Relaxed surfaces of NbNiAs (Pnma)

Miller indices refer to the conventional cell with roughly a = 6.3 Å, b = 3.7 Å, c = 7.3 Å. A slab's termination, or an adsorbate's site, needn't be the most stable one. Unless it was free, the lattice is the bulk crystal's, which may come from another functional.

A (210) slab (20 As, 20 Nb and 20 Ni atoms), relaxed in r2SCAN:
60
Lattice="7.2587 0 0 0 9.7262 0 0 0 25.9727" pbc="T T F"
As 2.706 2.504 7.302
As 0.924 7.367 7.302
Nb 1.345 4.762 7.932
Nb 2.285 9.625 7.932
Ni 0.491 1.966 8.135
Ni 3.138 6.829 8.135
Ni 4.077 4.179 8.365
Ni 6.811 9.042 8.365
As 6.323 3.7 8.607
As 4.565 8.563 8.607
Nb 4.784 1.488 8.774
Nb 6.104 6.351 8.774
As 0.82 0.489 9.883
As 2.81 5.352 9.883
Nb 2.441 2.643 10.056
Nb 1.189 7.506 10.056
Ni 0.448 4.737 10.429
Ni 3.181 9.6 10.429
Ni 6.722 2.211 10.712
Ni 4.166 7.074 10.712
Nb 4.853 4.243 11.087
Nb 6.035 9.106 11.087
As 4.522 1.583 11.36
As 6.366 6.446 11.36
As 0.895 3.301 12.208
As 2.734 8.164 12.208
Nb 1.161 0.638 12.508
Nb 2.469 5.501 12.508
Ni 3.118 2.749 12.816
Ni 0.512 7.612 12.816
Ni 4.141 0.064 13.156
Ni 6.747 4.927 13.156
Nb 6.098 2.175 13.465
Nb 4.79 7.039 13.465
As 4.525 4.375 13.765
As 6.363 9.238 13.765
As 2.737 1.23 14.613
As 0.892 6.093 14.613
Nb 1.223 3.433 14.885
Nb 2.406 8.296 14.885
Ni 0.536 0.602 15.261
Ni 3.093 5.465 15.261
Ni 4.078 2.94 15.543
Ni 6.81 7.803 15.543
Nb 4.818 0.17 15.916
Nb 6.07 5.033 15.916
As 6.439 2.324 16.09
As 4.449 7.187 16.09
Nb 2.474 1.325 17.199
Nb 1.155 6.188 17.199
As 2.694 3.976 17.366
As 0.936 8.839 17.366
Ni 0.447 3.498 17.608
Ni 3.182 8.361 17.608
Ni 6.767 0.847 17.838
Ni 4.121 5.71 17.838
Nb 4.974 2.914 18.04
Nb 5.914 7.777 18.04
As 4.553 0.309 18.671
As 6.335 5.172 18.671

A (112) slab (20 As, 20 Nb and 20 Ni atoms), relaxed in r2SCAN:
60
Lattice="7.3184 0 0 -3.5799 9.666 0 0 0 25.6203" pbc="T T F"
As 2.062 2.055 7.389
As -0.845 4.45 7.388
Ni 0.466 6.321 7.704
Ni -2.269 9.501 7.933
Nb 4.043 3.696 8.018
As 2.708 5.973 8.129
Nb 2.417 8.603 8.124
Ni 4.191 1.001 8.198
As -0.213 8.473 8.156
Nb -0.492 1.861 8.339
Nb -2.125 6.645 8.4
Ni 1.331 4.05 8.587
Ni -1.188 4.39 9.78
As -3.281 9.536 9.942
As 4.867 2.382 10.032
Nb 2.231 1.789 10.107
Nb 0.669 6.539 10.216
Ni 3.289 7.298 10.302
Ni -1.159 8.618 10.462
Nb 1.406 9.4 10.509
Nb 3.38 4.57 10.56
As 0.804 3.914 10.879
As -1.914 6.372 10.937
Ni -0.393 1.893 11.058
Ni 4.152 2.338 12.21
As 2.967 0.329 12.318
As 2.119 7.49 12.303
Nb -3.193 9.319 12.571
Nb -1.228 4.411 12.672
Ni 1.439 5.285 12.706
Ni 4.169 6.488 12.914
Nb -0.483 7.363 12.949
Nb 1.482 2.455 13.049
As 6.221 1.779 13.302
As 3.489 4.284 13.318
Ni 1.456 9.435 13.41
Ni 2.262 0.214 14.562
As 0.203 5.401 14.683
As -2.515 7.86 14.742
Nb 4.202 2.373 15.111
Nb 2.228 7.203 15.06
Ni -0.551 3.156 15.158
Ni 2.319 4.476 15.318
Nb 4.939 5.234 15.405
Nb 6.957 0.319 15.513
As 0.741 9.391 15.588
As 1.571 2.238 15.678
Ni -0.523 7.383 15.84
Ni 4.277 7.724 17.033
Nb 0.414 5.129 17.221
Nb 2.361 0.247 17.282
Ni 4.997 1.106 17.422
Nb 3.19 3.171 17.496
As 5.82 3.301 17.465
As 2.9 5.801 17.491
Nb 1.565 8.077 17.603
Ni 0.559 2.273 17.687
Ni 5.142 5.452 17.917
As 7.126 0.052 18.232
As -0.866 7.323 18.233

A (111) slab (16 As, 16 Nb and 16 Ni atoms), relaxed in r2SCAN:
48
Lattice="7.3184 0 0 1.8693 7.9293 0 0 0 26.5472" pbc="T T F"
As 4.765 4.83 7.571
Ni 5.527 6.864 8.052
Ni 5.819 2.896 8.233
Nb 7.377 5.104 8.229
As 4.6 0.986 8.438
As 0.744 2.697 8.809
Nb 3.268 3.245 8.908
As 2.053 6.652 9.086
Nb 2.131 0.547 9.342
Ni 6.724 0.997 9.78
Ni 4.204 5.808 10.046
Nb 6.894 6.721 10.22
Ni 1.517 4.688 10.447
Nb 6.179 3.824 10.631
Ni 4.283 1.634 10.798
As 3.575 3.898 11.345
Nb 1.509 2.07 11.511
As 4.87 7.7 11.61
Nb 2.268 7.165 11.882
As 6.257 1.449 12.051
As 7.607 5.316 12.338
Ni 6.957 7.518 12.883
Nb 4.997 5.422 12.961
Ni 2.332 4.603 13.204
Ni 6.855 3.326 13.343
Nb 4.19 2.508 13.586
Ni 2.231 0.411 13.665
As 1.58 2.614 14.209
As 2.931 6.481 14.496
Nb 6.919 0.764 14.666
As 4.318 0.23 14.937
Nb 7.679 5.859 15.036
As 5.613 4.031 15.202
Ni 4.904 6.295 15.749
Nb 3.009 4.105 15.917
Ni 7.67 3.241 16.1
Nb 2.294 1.209 16.327
Ni 4.984 2.122 16.501
Ni 2.464 6.932 16.767
Nb 7.057 7.382 17.205
As 7.135 1.277 17.461
Nb 5.92 4.684 17.639
As 8.444 5.233 17.739
As 4.588 6.944 18.109
Nb 1.811 2.826 18.319
Ni 3.369 5.033 18.314
Ni 3.661 1.066 18.495
As 4.423 3.1 18.977

A (101) slab (12 As, 12 Nb and 12 Ni atoms), relaxed in r2SCAN:
36
Lattice="3.6987 0 0 0 9.6212 0 0 0 28.2496" pbc="T T F"
As 2.774 3.991 7.386
Ni 0.925 8.937 7.647
Ni 0.925 2.962 8.262
As 2.774 7.707 8.348
Nb 2.774 0.926 8.532
Nb 0.925 5.701 8.629
Nb 2.774 3.844 10.103
As 0.925 1.808 10.227
Nb 0.925 8.77 10.177
Ni 2.774 6.623 10.53
As 0.925 5.393 11.282
Ni 2.774 0.987 11.371
As 2.774 8.386 12.137
Ni 0.925 3.163 12.174
Ni 0.925 7.146 12.877
Nb 2.774 4.991 13.242
As 2.774 2.301 13.319
Nb 0.925 0.285 13.437
Nb 2.774 8.004 14.812
As 0.925 5.988 14.93
Nb 0.925 3.299 15.008
Ni 2.774 1.143 15.372
Ni 2.774 5.127 16.076
As 0.925 9.525 16.113
Ni 0.925 7.303 16.878
As 2.774 2.896 16.967
Ni 0.925 1.667 17.72
As 2.774 6.482 18.022
Nb 0.925 4.445 18.146
Nb 2.774 9.141 18.073
Nb 2.774 2.589 19.62
Nb 0.925 7.364 19.717
As 0.925 0.583 19.901
Ni 2.774 5.328 19.987
Ni 2.774 8.974 20.602
As 0.925 4.299 20.864
